Relaxed structures: P42/mnm IrO2(110) on P213 CoSi(100)

2 cells of IrO2(110) on 2 of CoSi(100), with [1-10] along [011]; the film is strained by −2.1% and −2.1% in the plane and +1.0% along its normal. The learned potential PET-MAD placed the film on the substrate, for up to three pairs of terminations. DFT then relaxed up to 6 Å on each side of the interface, with the rest of the substrate held and the rest of the film rigid, and the same atoms of each slab alone.

The interface (24 Co, 16 Ir, 32 O and 24 Si atoms), relaxed in r2SCAN+rVV10:
96
Lattice="4.3759 4.3759 0 -4.3759 4.3759 0 0 0 38.4" pbc="T T F"
Co 0.473 1.757 6.637
Si -1.705 2.561 6.571
Co 0.473 6.132 6.637
Si -1.705 6.937 6.571
Si 0.418 3.941 7.214
Si 0.418 8.317 7.214
Co -1.732 4.793 7.447
Co 2.644 4.793 7.447
Si -0.408 1.772 8.713
Co -2.637 2.651 8.726
Co 1.739 2.651 8.726
Si -0.408 6.148 8.713
Si -2.607 4.781 9.527
Si 1.769 4.781 9.527
Co -0.46 3.902 9.607
Co -0.46 8.278 9.607
Co 0.455 1.722 10.859
Si -1.78 2.591 10.9
Co 0.455 6.098 10.859
Si -1.78 6.967 10.9
Si -3.966 3.966 11.714
Si 0.41 3.966 11.714
Co -1.732 4.832 11.76
Co 2.644 4.832 11.76
Co -2.644 2.644 13.037
Co 1.732 2.644 13.037
Si -0.41 1.778 13.082
Si -0.41 6.154 13.082
Co 3.916 3.921 13.945
Si -2.591 4.779 13.9
Si 1.781 4.784 13.899
Co -0.458 3.916 13.954
Co 0.467 1.696 15.22
Co 0.455 6.085 15.217
Si -1.775 2.597 15.277
Si -1.775 6.973 15.275
Si 0.401 3.977 16.096
Si 0.363 8.317 16.094
Co -1.751 4.849 16.167
Co 2.62 4.84 16.152
Co 1.712 2.663 17.331
Co 1.709 7.033 17.342
Si -0.408 1.724 17.504
Si -0.388 6.127 17.589
Co -0.525 3.889 18.183
Co 3.816 3.857 18.291
Si -2.797 4.793 18.294
Si 1.685 4.868 18.46
O -2.532 5.418 19.832
O -0.37 3.249 19.88
Ir 1.833 5.404 20.836
Ir -0.349 7.627 20.809
O -2.794 2.979 20.894
O -0.109 5.689 20.914
O -0.607 0.802 20.979
O 2.099 3.474 20.997
Ir 0.732 2.151 21.09
Ir -1.443 4.328 21.101
O -0.342 3.25 22.32
O -2.554 5.429 22.31
O 1.845 5.476 23.006
O -0.361 7.62 23.004
Ir 2.923 4.351 24.237
Ir 0.736 6.54 24.233
O -0.107 1.319 24.265
O 1.579 3.006 24.259
Ir -0.357 3.255 24.265
O -2.294 3.509 24.258
O -0.608 5.193 24.251
Ir -2.547 5.445 24.261
O 1.828 5.444 25.49
O -0.36 7.632 25.49
O -0.356 3.261 26.216
O -2.544 5.449 26.216
O -0.613 0.816 27.413
O -2.801 3.004 27.413
Ir 0.732 2.162 27.457
O 2.078 3.507 27.506
Ir -1.456 4.35 27.457
Ir 1.83 5.449 27.457
O -0.11 5.695 27.506
Ir -0.357 7.637 27.457
O -0.418 3.2 28.674
O -2.606 5.388 28.674
O 1.895 5.518 29.408
O -0.293 7.706 29.408
Ir -0.293 3.33 30.593
Ir -2.481 5.519 30.593
O 1.637 3.071 30.652
Ir 2.987 4.422 30.683
O -0.551 5.259 30.652
Ir 0.799 6.61 30.683
O -0.036 1.398 30.77
O -2.224 3.586 30.77
O 1.86 5.483 31.857
O -0.328 7.671 31.857

The strained slab of P42/mnm IrO2(110) alone (16 Ir and 32 O atoms), relaxed in r2SCAN+rVV10:
48
Lattice="4.3759 4.3759 0 -4.3759 4.3759 0 0 0 25.6" pbc="T T F"
O -0.322 3.295 6.776
O -2.51 5.483 6.776
O 2.136 3.565 7.927
O -0.051 5.753 7.927
O -0.56 0.869 7.992
Ir 0.788 2.217 7.966
O -2.748 3.057 7.992
Ir -1.4 4.405 7.966
Ir 1.884 5.501 8.053
Ir -0.304 7.689 8.053
O -0.317 3.299 9.228
O -2.505 5.487 9.228
O 1.761 5.376 9.967
O -0.427 7.564 9.967
O -0.107 1.321 11.154
O 1.573 3.001 11.22
Ir -0.358 3.258 11.182
O -2.294 3.509 11.154
Ir 2.922 4.349 11.198
O -0.615 5.189 11.22
Ir -2.546 5.446 11.183
Ir 0.734 6.537 11.198
O 1.833 5.448 12.438
O -0.355 7.636 12.438
O -0.352 3.266 13.163
O -2.539 5.453 13.163
O -0.608 0.82 14.361
Ir 0.737 2.166 14.404
O -2.796 3.008 14.361
Ir -1.451 4.354 14.404
Ir 1.835 5.453 14.404
Ir -0.352 7.641 14.404
O 2.083 3.511 14.454
O -0.105 5.699 14.454
O -0.413 3.204 15.622
O -2.601 5.392 15.622
O 1.9 5.522 16.355
O -0.288 7.71 16.355
Ir -0.288 3.335 17.54
Ir -2.476 5.523 17.54
O 1.642 3.075 17.599
Ir 2.992 4.426 17.631
O -0.546 5.263 17.599
Ir 0.804 6.614 17.631
O -0.031 1.403 17.717
O -2.219 3.591 17.717
O 1.865 5.487 18.804
O -0.323 7.676 18.804
